Relaxed structures: Immm Ti3B4(001) on P-6m2 WC(10-10)

9 cells of Ti3B4(001) on 11 of WC(10-10), with [100] along [1-211]; the film is strained by +1.8% and +0.1% in the plane and −0.3% along its normal. The learned potential PET-MAD placed the film on the substrate, for up to three pairs of terminations. DFT then relaxed up to 6 Å on each side of the interface, with the rest of the substrate held and the rest of the film rigid, and the same atoms of each slab alone.

The strained slab of Immm Ti3B4(001) alone (72 B and 54 Ti atoms), relaxed in r2SCAN+rVV10:
126
Lattice="2.8329 8.7147 0 -8.4986 5.8098 0 0 0 25.6" pbc="T T F"
Ti -1.826 4.378 6.939
Ti -4.973 5.346 6.939
Ti -8.121 6.314 6.939
Ti -0.882 7.282 6.939
Ti -4.029 8.251 6.939
Ti -7.177 9.219 6.939
Ti 0.063 10.187 6.939
Ti -3.085 11.156 6.939
Ti -6.233 12.124 6.939
B -0.724 2.441 7.614
B -3.872 3.409 7.614
B 0.22 5.346 7.614
B -2.928 6.314 7.614
B -6.075 7.282 7.614
B 1.164 8.251 7.614
B -1.983 9.219 7.613
B -5.131 10.187 7.614
B -4.187 13.092 7.614
B -1.196 0.988 8.516
B -0.252 3.893 8.516
B -3.4 4.862 8.516
B -6.547 5.83 8.516
B 0.692 6.798 8.516
B -2.455 7.767 8.516
B -5.603 8.735 8.516
B -1.511 10.671 8.516
B -4.659 11.64 8.516
Ti -2.298 2.925 9.393
Ti -5.446 3.893 9.393
Ti -1.354 5.83 9.393
Ti -4.501 6.798 9.393
Ti -7.649 7.766 9.393
Ti -0.409 8.735 9.393
Ti -3.557 9.703 9.393
Ti -6.705 10.671 9.393
Ti -5.76 13.576 9.393
B -1.196 0.988 10.287
B -0.252 3.893 10.287
B -3.4 4.862 10.287
B -6.547 5.83 10.287
B 0.692 6.798 10.287
B -2.455 7.767 10.287
B -5.603 8.735 10.287
B -1.511 10.671 10.287
B -4.659 11.64 10.287
B -0.724 2.441 11.208
B -3.872 3.409 11.208
B 0.22 5.346 11.208
B -2.928 6.314 11.208
B -6.075 7.282 11.208
B 1.164 8.251 11.208
B -1.983 9.219 11.208
B -5.131 10.187 11.208
B -4.187 13.092 11.208
Ti -1.826 4.378 11.91
Ti -4.973 5.346 11.91
Ti -8.121 6.314 11.91
Ti -0.881 7.282 11.91
Ti -4.029 8.251 11.91
Ti -7.177 9.219 11.91
Ti 0.063 10.187 11.91
Ti -3.085 11.156 11.91
Ti -6.232 12.124 11.91
Ti -0.726 2.44 13.69
Ti -3.874 3.409 13.69
Ti 0.218 5.345 13.69
Ti -2.929 6.314 13.69
Ti -6.077 7.282 13.69
Ti 1.163 8.25 13.69
Ti -1.985 9.218 13.69
Ti -5.133 10.187 13.69
Ti -4.188 13.092 13.69
B -1.827 4.378 14.393
B -4.975 5.346 14.393
B -8.122 6.314 14.393
B -0.883 7.283 14.393
B -4.03 8.251 14.393
B -7.178 9.219 14.393
B 0.062 10.188 14.393
B -3.086 11.156 14.393
B -6.234 12.124 14.393
B -2.299 2.926 15.306
B -5.446 3.894 15.306
B -1.354 5.831 15.306
B -4.502 6.799 15.306
B -7.65 7.767 15.306
B -0.41 8.736 15.306
B -3.558 9.704 15.306
B -6.705 10.672 15.306
B -5.761 13.577 15.306
Ti -1.196 0.989 16.204
Ti -0.252 3.894 16.204
Ti -3.4 4.862 16.204
Ti -6.547 5.831 16.204
Ti 0.692 6.799 16.204
Ti -2.455 7.767 16.204
Ti -5.603 8.736 16.204
Ti -1.511 10.672 16.204
Ti -4.659 11.641 16.204
B -2.298 2.927 17.07
B -5.445 3.895 17.07
B -1.353 5.832 17.07
B -4.501 6.8 17.07
B -7.649 7.769 17.07
B -0.409 8.737 17.07
B -3.557 9.705 17.07
B -6.705 10.674 17.07
B -5.76 13.578 17.07
B -1.827 4.38 17.999
B -4.974 5.348 17.999
B -8.122 6.316 17.999
B -0.882 7.284 17.999
B -4.03 8.253 17.999
B -7.178 9.221 17.999
B 0.062 10.189 17.999
B -3.086 11.158 17.999
B -6.234 12.126 17.999
Ti -0.725 2.442 18.647
Ti -3.872 3.41 18.647
Ti 0.22 5.346 18.647
Ti -2.928 6.315 18.647
Ti -6.076 7.283 18.647
Ti 1.164 8.251 18.647
Ti -1.984 9.22 18.647
Ti -5.131 10.188 18.647
Ti -4.187 13.093 18.647
